Relaxed crystal structures

KBiGeS4 (P21/c), relaxed in r2SCAN+rVV10:
{"group": "P2_1/c", "cell": {"a": 6.587, "b": 6.752, "c": 17.08, "beta": 107.75}, "sites": [["K", "4e", 0.2264, 0.2486, 0.4654], ["Bi", "4e", 0.2627, 0.2022, 0.2184], ["Ge", "4e", 0.2903, 0.7329, 0.8449], ["S", "4e", 0.0797, 0.7498, 0.4227], ["S", "4e", 0.0872, 0.6768, 0.7157], ["S", "4e", 0.4787, 0.511, 0.1303], ["S", "4e", 0.5045, 0.0018, 0.1394]]}

Pb2GeS4 (P21/c), relaxed in r2SCAN+rVV10:
{"group": "P2_1/c", "cell": {"a": 6.656, "b": 6.653, "c": 16.686, "beta": 108.6}, "sites": [["Pb", "4e", 0.2546, 0.2532, 0.4673], ["Pb", "4e", 0.2587, 0.2068, 0.22], ["Ge", "4e", 0.2841, 0.7376, 0.8553], ["S", "4e", 0.072, 0.7499, 0.4328], ["S", "4e", 0.1062, 0.7023, 0.719], ["S", "4e", 0.4865, 0.5125, 0.1076], ["S", "4e", 0.4995, 0.0011, 0.1146]]}

TlBiGeS4 (P21/c), relaxed in r2SCAN+rVV10:
{"group": "P2_1/c", "cell": {"a": 6.574, "b": 6.706, "c": 16.991, "beta": 107.83}, "sites": [["Tl", "4e", 0.2374, 0.2453, 0.4652], ["Bi", "4e", 0.2593, 0.2107, 0.2173], ["Ge", "4e", 0.2916, 0.7315, 0.8451], ["S", "4e", 0.0825, 0.7593, 0.4244], ["S", "4e", 0.0867, 0.6782, 0.7151], ["S", "4e", 0.4738, 0.513, 0.1307], ["S", "4e", 0.5042, 0.0007, 0.1395]]}

Tl2PbGeS4 (Cc), relaxed in r2SCAN+rVV10:
{"group": "Cc", "cell": {"a": 12.459, "b": 8.709, "c": 8.501, "beta": 112.26}, "sites": [["Tl", "4a", 0.267, -0.007, 0.195], ["Tl", "4a", 0.6873, 0.1008, 0.0497], ["Pb", "4a", -0.03, 0.1304, 0.6351], ["Ge", "4a", -0.0027, 0.2765, 0.03], ["S", "4a", -0.0465, 0.5179, 0.0497], ["S", "4a", 0.0399, 0.1569, 0.275], ["S", "4a", 0.137, 0.2547, 0.9249], ["S", "4a", 0.8416, 0.17, 0.8308]]}

Tl2SrGeS4 (Cc), no spin, relaxed in r2SCAN+rVV10:
{"group": "Cc", "cell": {"a": 12.986, "b": 8.52, "c": 8.117, "beta": 109.69}, "sites": [["Tl", "4a", 0.267, 0.0069, 0.195], ["Tl", "4a", 0.6992, 0.0963, 0.0714], ["Sr", "4a", -0.0248, 0.1316, 0.5971], ["Ge", "4a", 0.008, 0.2846, 0.0388], ["S", "4a", -0.0502, 0.5266, 0.0434], ["S", "4a", 0.0639, 0.164, 0.2958], ["S", "4a", 0.1429, 0.2719, 0.9273], ["S", "4a", 0.8656, 0.1491, 0.8638]]}
